Relaxed structures: P2/c ZnWO4(110) on P3121 Te(10-10)

3 cells of ZnWO4(110) on 4 of Te(10-10), with [1-1-1] along [1-210]; the film is strained by +2.3% and −4.0% in the plane and +2.2% along its normal. The learned potential PET-MAD placed the film on the substrate, for up to three pairs of terminations. DFT then relaxed up to 6 Å on each side of the interface, with the rest of the substrate held and the rest of the film rigid, and the same atoms of each slab alone.

The interface (120 O, 72 Te, 30 W and 30 Zn atoms), relaxed in r2SCAN+rVV10:
252
Lattice="8.9331 0 0 0 11.9007 0 0 0 56" pbc="T T F"
Te 2.749 5.838 6.501
Te 7.215 5.838 6.501
Te 2.749 11.788 6.501
Te 7.215 11.788 6.501
Te 1.069 1.902 7.414
Te 5.535 1.902 7.414
Te 1.069 7.852 7.414
Te 5.535 7.852 7.414
Te 2.817 3.876 8.526
Te 7.284 3.876 8.526
Te 2.817 9.826 8.526
Te 7.284 9.826 8.526
Te 0.573 5.936 10.421
Te 5.039 5.936 10.421
Te 0.573 11.886 10.421
Te 5.039 11.886 10.421
Te 3.282 1.983 11.435
Te 7.748 1.983 11.435
Te 3.282 7.934 11.435
Te 7.748 7.934 11.435
Te 0.592 3.967 12.461
Te 5.059 3.967 12.461
Te 0.592 9.917 12.461
Te 5.059 9.917 12.461
Te 2.826 0 14.277
Te 7.292 0 14.277
Te 2.826 5.95 14.277
Te 7.292 5.95 14.277
Te 1.048 1.983 15.303
Te 5.515 1.983 15.303
Te 1.048 7.934 15.303
Te 5.515 7.934 15.303
Te 2.826 3.967 16.329
Te 7.292 3.967 16.329
Te 2.826 9.917 16.329
Te 7.292 9.917 16.329
Te 0.592 0 18.145
Te 5.059 0 18.145
Te 0.592 5.95 18.145
Te 5.059 5.95 18.145
Te 3.282 1.983 19.171
Te 7.748 1.983 19.171
Te 3.282 7.934 19.171
Te 7.748 7.934 19.171
Te 0.592 3.967 20.197
Te 5.059 3.967 20.197
Te 0.592 9.917 20.197
Te 5.059 9.917 20.197
Te 2.826 0 22.013
Te 7.292 0 22.013
Te 2.826 5.95 22.013
Te 7.292 5.95 22.013
Te 1.048 1.983 23.039
Te 5.515 1.983 23.039
Te 1.048 7.934 23.039
Te 5.515 7.934 23.039
Te 2.804 3.974 24.053
Te 7.272 3.976 24.064
Te 2.799 9.932 24.076
Te 7.276 9.921 24.054
Te 0.417 0.091 25.852
Te 0.563 6.03 25.915
Te 4.988 5.963 25.92
Te 4.993 0.044 25.965
Te 3.078 1.998 26.875
Te 7.65 2.067 27.027
Te 3.247 7.953 26.976
Te 7.727 8.008 26.994
Te 0.627 3.98 27.85
Te 4.738 4.005 27.898
Te 4.984 9.93 27.923
Te 0.479 10.086 27.861
O 4.146 0.514 29.835
O 1.162 8.267 29.84
O 7.061 4.5 29.879
O 4.887 3.312 31.133
O 7.844 7.258 31.129
O 1.918 11.252 31.088
W 3.559 0.066 31.362
W 6.526 4.028 31.418
W 0.558 7.946 31.397
O 7.58 2.497 31.745
O 4.599 10.432 31.728
O 2.567 1.806 31.838
O 1.594 6.423 31.795
O 8.526 9.722 31.8
Zn 0.621 1.97 31.943
O 5.525 5.775 31.876
Zn 6.577 9.91 31.919
Zn 3.579 5.927 31.963
O 8.783 0.315 32.625
O 4.815 1.109 32.581
O 7.774 5.082 32.617
O 1.838 9.039 32.551
O 2.83 4.28 32.672
O 5.805 8.275 32.659
W 0.926 10.757 32.945
Zn 6.808 1.083 32.979
W 3.903 2.824 32.983
Zn 0.828 5.031 33.013
W 6.862 6.809 32.989
Zn 3.824 9.035 32.975
O 8.446 7.557 33.549
O 2.493 11.511 33.531
O 5.475 3.58 33.56
O 6.522 11.003 33.641
O 0.562 3.066 33.65
O 3.535 7.049 33.651
O 0.281 10.272 34.544
O 3.258 2.333 34.582
O 6.228 6.328 34.596
O 7.269 1.806 34.788
O 1.31 5.777 34.798
O 4.29 9.746 34.787
Zn 2.987 0.472 35.292
W 8.926 2.53 35.266
Zn 5.967 4.455 35.306
W 2.971 6.504 35.263
Zn 0.01 8.421 35.3
W 5.951 10.47 35.254
O 0.887 0.997 35.53
O 3.864 4.97 35.53
O 6.846 8.941 35.534
O 5.01 0.32 35.61
O 7.986 4.286 35.611
O 2.028 8.257 35.612
O 5.33 2.87 36.41
O 1.242 3.566 36.352
O 8.308 6.837 36.41
O 4.22 7.533 36.352
O 2.352 10.804 36.41
O 7.198 11.5 36.352
Zn 3.26 3.386 36.63
Zn 6.237 7.353 36.63
Zn 0.282 11.32 36.63
W 6.254 1.351 36.714
W 0.298 5.318 36.714
W 3.276 9.285 36.714
O 7.91 2.081 37.168
O 1.955 6.048 37.168
O 4.933 10.014 37.168
O 2.974 1.46 37.307
O 5.951 5.427 37.307
O 8.929 9.394 37.307
O 5.689 0.845 38.321
O 8.667 4.811 38.321
O 2.711 8.778 38.321
O 0.752 0.227 38.459
O 3.729 4.194 38.459
O 6.707 8.161 38.459
W 2.408 0.956 38.915
W 5.386 4.923 38.915
W 8.364 8.89 38.915
Zn 8.381 2.886 38.999
Zn 2.426 6.852 38.999
Zn 5.404 10.819 38.999
O 6.308 3.403 39.219
O 0.353 7.37 39.219
O 3.331 11.336 39.219
O 1.465 2.709 39.276
O 4.443 6.676 39.276
O 7.42 10.643 39.276
O 3.649 1.991 40.035
O 6.626 5.958 40.035
O 0.671 9.925 40.035
O 7.736 1.296 40.093
O 1.781 5.263 40.093
O 4.758 9.229 40.093
Zn 5.666 1.812 40.313
Zn 8.644 5.779 40.313
Zn 2.688 9.746 40.313
W 2.705 3.744 40.397
W 5.682 7.71 40.397
W 8.66 11.677 40.397
O 1.384 0.506 40.851
O 4.361 4.473 40.851
O 7.339 8.44 40.851
O 8.358 3.852 40.99
O 2.402 7.819 40.99
O 5.38 11.786 40.99
O 2.14 3.237 42.004
O 5.117 7.204 42.004
O 8.095 11.171 42.004
O 6.135 2.62 42.142
O 0.18 6.587 42.142
O 3.158 10.553 42.142
W 7.792 3.349 42.598
W 1.837 7.315 42.598
W 4.815 11.282 42.598
Zn 1.854 1.311 42.682
Zn 4.832 5.278 42.682
Zn 7.81 9.245 42.682
O 8.714 1.828 42.902
O 2.759 5.795 42.902
O 5.737 9.762 42.902
O 3.871 1.135 42.959
O 6.849 5.102 42.959
O 0.893 9.069 42.959
O 6.064 0.418 43.691
O 0.109 4.385 43.691
O 3.086 8.352 43.691
O 4.229 3.691 43.775
O 7.207 7.658 43.775
O 1.251 11.625 43.775
Zn 8.089 0.251 44.021
Zn 2.134 4.218 44.021
Zn 5.112 8.185 44.021
W 5.122 2.16 44.054
W 8.1 6.127 44.054
W 2.144 10.094 44.054
O 6.776 2.893 44.525
O 0.821 6.859 44.525
O 3.798 10.826 44.525
O 1.851 2.366 44.739
O 4.829 6.333 44.739
O 7.806 10.3 44.739
O 4.55 1.614 45.662
O 7.528 5.58 45.662
O 1.573 9.547 45.662
O 8.578 1.13 45.752
O 2.623 5.097 45.752
O 5.601 9.064 45.752
W 1.212 1.877 46.345
Zn 7.251 3.594 46.337
W 4.19 5.844 46.345
Zn 1.295 7.561 46.337
W 7.167 9.811 46.345
Zn 4.273 11.528 46.337
O 2.285 0.415 46.653
O 5.263 4.382 46.653
O 8.241 8.349 46.653
O 0.298 3.594 46.752
O 3.276 7.56 46.752
O 6.253 11.527 46.752
Zn 4.488 2.736 47.33
Zn 7.466 6.703 47.33
Zn 1.511 10.67 47.33
O 2.55 2.906 47.484
O 5.528 6.873 47.484
O 8.505 10.84 47.484
O 6.46 2.216 47.562
O 0.505 6.183 47.562
O 3.482 10.149 47.562
W 7.509 0.684 47.957
W 1.554 4.651 47.957
W 4.532 8.618 47.957
O 0.224 1.394 48.188
O 3.202 5.361 48.188
O 6.179 9.328 48.188
O 6.948 0.302 49.505
O 0.993 4.269 49.505
O 3.971 8.236 49.505

The strained slab of P2/c ZnWO4(110) alone (120 O, 30 W and 30 Zn atoms), relaxed in r2SCAN+rVV10:
180
Lattice="8.9331 0 0 0 11.9007 0 0 0 33.6" pbc="T T F"
O 4.099 0.46 6.949
O 7.076 4.427 6.949
O 1.121 8.394 6.949
O 4.876 3.321 8.261
O 7.854 7.288 8.261
O 1.899 11.255 8.261
W 3.545 0.065 8.496
W 6.523 4.032 8.495
W 0.568 7.999 8.495
O 7.573 2.504 8.884
O 1.618 6.471 8.884
O 4.595 10.438 8.884
O 2.558 1.811 8.975
O 5.536 5.777 8.975
O 8.513 9.744 8.975
Zn 0.614 1.977 9.105
Zn 3.592 5.944 9.105
Zn 6.57 9.911 9.105
O 4.809 1.122 9.703
O 7.786 5.089 9.703
O 1.831 9.056 9.703
O 8.777 0.332 9.8
O 2.821 4.299 9.8
O 5.799 8.266 9.8
Zn 6.792 1.111 10.118
W 3.897 2.838 10.109
Zn 0.837 5.078 10.118
W 6.875 6.805 10.109
Zn 3.814 9.045 10.118
W 0.92 10.772 10.109
O 5.463 3.586 10.697
O 8.441 7.553 10.697
O 2.486 11.52 10.697
O 0.556 3.09 10.796
O 3.534 7.057 10.796
O 6.511 11.024 10.796
O 3.252 2.349 11.713
O 6.229 6.316 11.713
O 0.274 10.283 11.713
O 7.261 1.82 11.934
O 1.305 5.787 11.934
O 4.283 9.754 11.934
Zn 2.979 0.494 12.434
W 8.919 2.547 12.403
Zn 5.956 4.461 12.434
W 2.963 6.514 12.403
Zn 0.001 8.428 12.434
W 5.941 10.481 12.403
O 0.878 1.015 12.678
O 3.856 4.982 12.678
O 6.834 8.949 12.678
O 4.999 0.332 12.758
O 7.977 4.299 12.758
O 2.022 8.266 12.758
O 1.235 3.578 13.495
O 4.213 7.545 13.495
O 7.19 11.511 13.495
O 5.322 2.882 13.554
O 8.3 6.849 13.554
O 2.345 10.816 13.554
Zn 3.252 3.398 13.773
Zn 6.23 7.365 13.773
Zn 0.275 11.332 13.773
W 6.246 1.363 13.858
W 0.291 5.33 13.858
W 3.269 9.297 13.858
O 7.903 2.093 14.311
O 1.947 6.059 14.311
O 4.925 10.026 14.311
O 2.966 1.472 14.451
O 5.944 5.439 14.451
O 8.921 9.405 14.451
O 5.681 0.856 15.465
O 8.659 4.823 15.465
O 2.704 8.79 15.465
O 0.744 0.239 15.603
O 3.722 4.206 15.603
O 6.7 8.173 15.603
W 2.401 0.968 16.059
Zn 8.374 2.897 16.143
W 5.378 4.935 16.059
Zn 2.418 6.864 16.143
W 8.356 8.902 16.059
Zn 5.396 10.831 16.143
O 1.457 2.721 16.419
O 6.301 3.414 16.362
O 4.435 6.688 16.419
O 0.345 7.381 16.362
O 7.413 10.655 16.419
O 3.323 11.348 16.362
O 7.729 1.308 17.237
O 3.641 2.003 17.178
O 1.773 5.274 17.237
O 6.619 5.97 17.178
O 4.751 9.241 17.237
O 0.663 9.937 17.178
Zn 5.658 1.824 17.456
W 2.697 3.755 17.541
Zn 8.636 5.791 17.456
W 5.675 7.722 17.541
Zn 2.681 9.758 17.456
W 8.652 11.689 17.541
O 1.376 0.518 17.994
O 4.354 4.485 17.994
O 7.331 8.452 17.994
O 8.35 3.864 18.134
O 2.394 7.831 18.134
O 5.372 11.798 18.134
O 2.132 3.249 19.148
O 5.11 7.216 19.148
O 8.088 11.183 19.148
O 6.128 2.631 19.286
O 0.172 6.598 19.286
O 3.15 10.565 19.286
W 7.785 3.36 19.742
W 1.829 7.327 19.742
W 4.807 11.294 19.742
Zn 1.847 1.323 19.826
Zn 4.824 5.29 19.826
Zn 7.802 9.257 19.826
O 8.707 1.84 20.046
O 2.752 5.807 20.046
O 5.729 9.774 20.046
O 3.864 1.147 20.102
O 6.841 5.114 20.102
O 0.886 9.081 20.102
O 6.056 0.43 20.835
O 0.101 4.397 20.835
O 3.079 8.363 20.835
O 4.221 3.703 20.919
O 7.199 7.67 20.919
O 1.244 11.637 20.919
Zn 8.082 0.263 21.165
W 5.114 2.172 21.198
Zn 2.126 4.23 21.165
W 8.092 6.139 21.198
Zn 5.104 8.197 21.165
W 2.137 10.106 21.198
O 6.769 2.904 21.669
O 0.813 6.871 21.669
O 3.791 10.838 21.669
O 1.843 2.378 21.883
O 4.821 6.345 21.883
O 7.799 10.312 21.883
O 4.543 1.625 22.806
O 7.521 5.592 22.806
O 1.565 9.559 22.806
O 8.571 1.142 22.896
O 2.615 5.109 22.896
O 5.593 9.076 22.896
W 1.204 1.889 23.489
Zn 7.243 3.606 23.481
W 4.182 5.856 23.489
Zn 1.288 7.572 23.481
W 7.16 9.823 23.489
Zn 4.266 11.539 23.481
O 2.278 0.427 23.797
O 5.256 4.394 23.797
O 8.233 8.361 23.797
O 0.29 3.605 23.896
O 3.268 7.572 23.896
O 6.246 11.539 23.896
Zn 4.481 2.748 24.474
Zn 7.458 6.715 24.474
Zn 1.503 10.682 24.474
O 2.542 2.918 24.628
O 5.52 6.885 24.628
O 8.498 10.852 24.628
O 6.453 2.228 24.705
O 0.497 6.194 24.705
O 3.475 10.161 24.705
W 7.502 0.696 25.101
W 1.546 4.663 25.101
W 4.524 8.63 25.101
O 0.216 1.406 25.331
O 3.194 5.372 25.331
O 6.172 9.339 25.331
O 6.941 0.314 26.649
O 0.985 4.281 26.649
O 3.963 8.248 26.649

The interface (120 O, 72 Te, 30 W and 30 Zn atoms), relaxed in r2SCAN+rVV10:
252
Lattice="8.9331 0 0 0 11.9007 0 0 0 56" pbc="T T F"
Te 2.749 5.838 7.046
Te 7.215 5.838 7.046
Te 2.749 11.788 7.046
Te 7.215 11.788 7.046
Te 1.069 1.902 7.959
Te 5.535 1.902 7.959
Te 1.069 7.852 7.959
Te 5.535 7.852 7.959
Te 2.817 3.876 9.071
Te 7.284 3.876 9.071
Te 2.817 9.826 9.071
Te 7.284 9.826 9.071
Te 0.573 5.936 10.966
Te 5.039 5.936 10.966
Te 0.573 11.886 10.966
Te 5.039 11.886 10.966
Te 3.282 1.983 11.98
Te 7.748 1.983 11.98
Te 3.282 7.934 11.98
Te 7.748 7.934 11.98
Te 0.592 3.967 13.006
Te 5.059 3.967 13.006
Te 0.592 9.917 13.006
Te 5.059 9.917 13.006
Te 2.826 0 14.822
Te 7.292 0 14.822
Te 2.826 5.95 14.822
Te 7.292 5.95 14.822
Te 1.048 1.983 15.848
Te 5.515 1.983 15.848
Te 1.048 7.934 15.848
Te 5.515 7.934 15.848
Te 2.826 3.967 16.874
Te 7.292 3.967 16.874
Te 2.826 9.917 16.874
Te 7.292 9.917 16.874
Te 0.592 0 18.69
Te 5.059 0 18.69
Te 0.592 5.95 18.69
Te 5.059 5.95 18.69
Te 3.282 1.983 19.716
Te 7.748 1.983 19.716
Te 3.282 7.934 19.716
Te 7.748 7.934 19.716
Te 0.592 3.967 20.742
Te 5.059 3.967 20.742
Te 0.592 9.917 20.742
Te 5.059 9.917 20.742
Te 2.826 0 22.558
Te 7.292 0 22.558
Te 2.826 5.95 22.558
Te 7.292 5.95 22.558
Te 1.048 1.983 23.584
Te 5.515 1.983 23.584
Te 1.048 7.934 23.584
Te 5.515 7.934 23.584
Te 2.817 3.957 24.593
Te 7.262 3.98 24.61
Te 2.811 9.914 24.599
Te 7.275 9.928 24.609
Te 0.566 5.99 26.35
Te 0.59 0.038 26.418
Te 4.964 0.086 26.498
Te 4.948 5.922 26.74
Te 7.731 1.995 27.409
Te 7.688 7.96 27.37
Te 3.201 7.917 27.547
Te 3.265 2.014 27.726
Te 0.43 4.043 28.34
Te 5.17 9.827 28.253
Te 0.294 10.037 28.457
Te 5.102 3.898 28.822
O 6.694 6.018 30.118
O 0.121 1.253 30.657
O 2.152 3.598 30.744
O 3.23 9.396 30.681
O 8.815 7.895 30.77
O 5.478 11.818 30.778
Zn 7.267 0.562 31.262
Zn 3.921 4.311 31.252
Zn 1.583 8.612 31.312
W 7.761 6.552 31.38
W 4.585 10.364 31.418
W 1.393 2.182 31.534
O 8.855 5.222 31.793
O 5.896 9.269 31.804
O 2.795 1.17 31.862
O 6.826 2.385 31.872
O 3.892 6.175 31.852
O 0.944 10.378 31.917
O 6.776 6.895 32.871
O 0.686 2.811 33.042
O 4.6 3.505 32.973
O 1.73 7.493 33.008
O 3.838 10.818 32.971
O 7.635 11.483 33.014
W 6.277 2.8 33.485
W 3.369 6.716 33.452
W 0.347 10.731 33.519
Zn 3.384 0.766 33.723
Zn 0.384 4.747 33.653
Zn 6.385 8.696 33.666
O 7.201 4.299 33.834
O 4.284 8.228 33.779
O 1.272 0.325 33.906
O 5.378 1.026 33.871
O 2.401 4.977 33.858
O 8.395 8.968 33.877
O 7.541 1.758 34.604
O 4.603 5.701 34.594
O 1.648 9.673 34.609
O 2.755 2.428 34.716
O 8.739 6.414 34.685
O 5.758 10.352 34.703
Zn 6.623 5.914 34.843
Zn 0.602 1.911 34.947
Zn 3.65 9.82 34.88
W 6.62 0.005 34.999
W 3.633 3.965 35
W 0.708 7.94 35.011
O 5.288 3.237 35.428
O 2.353 7.195 35.438
O 8.273 11.184 35.459
O 0.38 3.845 35.606
O 6.337 7.795 35.608
O 3.373 11.753 35.62
O 6.036 0.511 36.598
O 3.058 4.478 36.598
O 0.08 8.445 36.598
O 1.098 1.129 36.737
O 7.054 5.096 36.737
O 4.076 9.062 36.737
W 2.755 0.4 37.192
W 8.71 4.367 37.192
W 5.733 8.334 37.192
Zn 5.75 2.437 37.276
Zn 2.773 6.404 37.276
Zn 8.728 10.371 37.276
O 3.677 1.92 37.496
O 0.7 5.887 37.496
O 6.655 9.854 37.496
O 7.767 2.613 37.553
O 4.789 6.58 37.553
O 1.812 10.547 37.553
O 1.018 3.331 38.312
O 6.973 7.298 38.312
O 3.995 11.265 38.312
O 8.083 0.06 38.37
O 5.105 4.027 38.37
O 2.127 7.994 38.37
Zn 3.035 3.511 38.59
Zn 0.057 7.478 38.59
Zn 6.013 11.444 38.59
W 0.074 1.579 38.674
W 6.029 5.546 38.674
W 3.051 9.513 38.674
O 1.73 0.849 39.128
O 7.686 4.816 39.128
O 4.708 8.783 39.128
O 5.726 1.47 39.267
O 2.749 5.437 39.267
O 8.704 9.404 39.267
O 8.442 2.086 40.281
O 5.464 6.052 40.281
O 2.486 10.019 40.281
O 3.505 2.703 40.42
O 0.527 6.67 40.42
O 6.482 10.637 40.42
W 5.161 1.974 40.876
W 2.183 5.941 40.876
W 8.139 9.908 40.876
Zn 2.201 0.045 40.959
Zn 8.156 4.011 40.959
Zn 5.179 7.978 40.959
O 4.218 0.221 41.236
O 6.084 3.494 41.179
O 1.24 4.188 41.236
O 3.106 7.461 41.179
O 7.196 8.155 41.236
O 0.128 11.428 41.179
O 6.402 0.939 41.995
O 3.424 4.906 41.995
O 0.446 8.873 41.995
O 1.556 1.634 42.053
O 7.511 5.601 42.053
O 4.534 9.568 42.053
Zn 8.419 1.118 42.273
Zn 5.441 5.085 42.273
Zn 2.463 9.052 42.273
W 2.48 3.153 42.357
W 8.435 7.12 42.357
W 5.458 11.087 42.357
O 4.136 2.424 42.811
O 1.159 6.391 42.811
O 7.114 10.358 42.811
O 8.133 3.045 42.95
O 5.155 7.012 42.95
O 2.177 10.978 42.95
O 1.878 3.692 43.939
O 7.833 7.659 43.939
O 4.855 11.626 43.939
O 8.871 0.314 44.106
O 5.894 4.281 44.106
O 2.916 8.247 44.106
W 7.536 3.543 44.545
W 4.558 7.51 44.545
W 1.581 11.476 44.545
Zn 4.586 1.639 44.662
Zn 1.608 5.606 44.662
Zn 7.564 9.573 44.662
O 2.453 1.115 44.861
O 8.409 5.082 44.861
O 5.431 9.049 44.861
O 6.591 1.82 44.965
O 3.614 5.787 44.965
O 0.636 9.754 44.965
O 8.79 2.513 45.668
O 3.962 3.255 45.683
O 5.813 6.479 45.668
O 0.984 7.222 45.683
O 2.835 10.446 45.668
O 6.94 11.189 45.683
Zn 1.859 2.791 45.872
Zn 7.814 6.757 45.872
Zn 4.836 10.724 45.872
W 7.874 0.771 46.073
W 4.896 4.738 46.073
W 1.919 8.705 46.073
O 0.575 0.008 46.578
O 4.404 0.683 46.57
O 6.53 3.975 46.578
O 1.426 4.65 46.57
O 3.553 7.942 46.578
O 7.381 8.617 46.57
O 7.339 1.202 47.688
O 2.439 2.396 47.731
O 4.362 5.168 47.688
O 8.394 6.362 47.731
O 1.384 9.135 47.688
O 5.417 10.329 47.731
W 3.683 1.22 48.117
W 0.705 5.187 48.117
W 6.66 9.153 48.117
Zn 6.877 2.984 48.301
Zn 3.899 6.951 48.301
Zn 0.921 10.918 48.301
O 8.636 3.855 48.841
O 5.658 7.822 48.841
O 2.68 11.789 48.841
O 5.028 2.1 48.93
O 2.051 6.067 48.93
O 8.006 10.034 48.93

The strained slab of P2/c ZnWO4(110) alone (120 O, 30 W and 30 Zn atoms), relaxed in r2SCAN+rVV10:
180
Lattice="8.9331 0 0 0 11.9007 0 0 0 32" pbc="T T F"
O 6.808 5.997 6.601
O 3.287 9.391 7.011
O 0.035 1.162 7.074
O 2.088 3.529 7.055
O 5.479 11.668 7.122
O 8.848 7.924 7.239
Zn 7.211 0.485 7.71
Zn 1.611 8.637 7.682
W 1.306 2.132 7.892
W 7.827 6.56 7.857
W 4.573 10.305 7.886
Zn 3.389 4.334 8.179
O 2.71 1.144 8.281
O 6.792 2.313 8.328
O 0.018 5.244 8.277
O 3.873 6.198 8.342
O 5.874 9.203 8.278
O 1 10.367 8.397
O 0.664 2.77 9.423
O 6.795 6.869 9.353
O 3.806 10.808 9.418
O 4.578 3.465 9.477
O 1.744 7.524 9.478
O 7.64 11.442 9.467
W 6.271 2.761 9.934
W 3.369 6.757 9.953
W 0.363 10.713 9.982
Zn 3.354 0.763 10.145
Zn 0.378 4.712 10.115
Zn 6.408 8.669 10.123
O 2.426 4.905 10.22
O 5.364 0.994 10.329
O 7.194 4.263 10.275
O 4.3 8.245 10.264
O 8.408 8.949 10.34
O 1.268 0.312 10.383
O 7.54 1.733 11.05
O 4.583 5.685 11.074
O 1.652 9.664 11.094
O 2.735 2.415 11.17
O 8.748 6.393 11.152
O 5.758 10.332 11.159
Zn 6.624 5.903 11.26
Zn 0.605 1.903 11.393
Zn 3.655 9.842 11.352
W 3.646 3.936 11.469
W 0.703 7.924 11.466
W 6.619 11.883 11.458
O 5.286 3.205 11.899
O 2.358 7.146 11.881
O 8.27 11.163 11.918
O 0.378 3.828 12.054
O 6.342 7.776 12.07
O 3.374 11.751 12.074
O 6.035 0.494 13.056
O 3.057 4.461 13.056
O 0.08 8.428 13.056
O 1.098 1.112 13.194
O 7.053 5.078 13.194
O 4.075 9.045 13.194
W 2.755 0.383 13.65
W 8.71 4.35 13.65
W 5.732 8.316 13.65
Zn 5.75 2.42 13.734
Zn 2.772 6.387 13.734
Zn 8.727 10.354 13.734
O 3.677 1.903 13.953
O 7.767 2.596 14.01
O 0.699 5.87 13.953
O 4.789 6.563 14.01
O 6.654 9.837 13.953
O 1.811 10.53 14.01
O 8.082 0.043 14.828
O 1.017 3.314 14.769
O 5.104 4.01 14.828
O 6.972 7.281 14.769
O 2.127 7.977 14.828
O 3.995 11.248 14.769
Zn 3.034 3.494 15.047
Zn 0.057 7.46 15.047
Zn 6.012 11.427 15.047
W 0.073 1.562 15.132
W 6.028 5.529 15.132
W 3.051 9.496 15.132
O 1.73 0.832 15.585
O 7.685 4.799 15.585
O 4.707 8.766 15.585
O 5.726 1.453 15.724
O 2.748 5.42 15.724
O 8.704 9.387 15.724
O 8.441 2.068 16.739
O 5.463 6.035 16.739
O 2.486 10.002 16.739
O 3.504 2.686 16.877
O 0.526 6.653 16.877
O 6.482 10.62 16.877
W 5.161 1.957 17.333
W 2.183 5.924 17.333
W 8.138 9.891 17.333
Zn 2.2 0.028 17.417
Zn 8.156 3.994 17.417
Zn 5.178 7.961 17.417
O 6.083 3.477 17.636
O 3.105 7.444 17.636
O 0.127 11.411 17.636
O 4.217 0.204 17.693
O 1.24 4.171 17.693
O 7.195 8.137 17.693
O 6.401 0.922 18.452
O 1.555 1.617 18.511
O 3.423 4.888 18.452
O 7.511 5.584 18.511
O 0.445 8.855 18.452
O 4.533 9.551 18.511
Zn 8.418 1.101 18.73
Zn 5.441 5.068 18.73
Zn 2.463 9.035 18.73
W 2.479 3.136 18.815
W 8.435 7.103 18.815
W 5.457 11.07 18.815
O 4.136 2.407 19.268
O 1.158 6.374 19.268
O 7.113 10.341 19.268
O 8.132 3.027 19.407
O 5.154 6.994 19.407
O 2.177 10.961 19.407
O 1.877 3.675 20.397
O 7.832 7.642 20.397
O 4.855 11.609 20.397
O 8.871 0.296 20.563
O 5.893 4.263 20.563
O 2.915 8.23 20.563
W 7.535 3.526 21.002
W 4.558 7.492 21.002
W 1.58 11.459 21.002
Zn 4.585 1.622 21.119
Zn 1.608 5.589 21.119
Zn 7.563 9.556 21.119
O 2.453 1.098 21.319
O 8.408 5.065 21.319
O 5.43 9.032 21.319
O 6.591 1.803 21.422
O 3.613 5.77 21.422
O 0.635 9.737 21.422
O 8.79 2.495 22.125
O 3.961 3.238 22.14
O 5.812 6.462 22.125
O 0.984 7.205 22.14
O 2.834 10.429 22.125
O 6.939 11.171 22.14
Zn 1.858 2.773 22.329
Zn 7.813 6.74 22.329
Zn 4.836 10.707 22.329
W 7.873 0.754 22.531
W 4.896 4.721 22.531
W 1.918 8.688 22.531
O 4.403 0.666 23.028
O 6.53 3.958 23.036
O 1.425 4.633 23.028
O 3.552 7.925 23.036
O 7.381 8.6 23.028
O 0.574 11.892 23.036
O 7.339 1.184 24.145
O 4.361 5.151 24.145
O 1.383 9.118 24.145
O 2.438 2.378 24.188
O 8.394 6.345 24.188
O 5.416 10.312 24.188
W 3.682 1.203 24.574
W 0.704 5.17 24.574
W 6.66 9.136 24.574
Zn 6.876 2.967 24.758
Zn 3.898 6.934 24.758
Zn 0.921 10.901 24.758
O 8.635 3.838 25.298
O 5.657 7.805 25.298
O 2.68 11.772 25.298
O 5.028 2.083 25.388
O 2.05 6.05 25.388
O 8.005 10.017 25.388
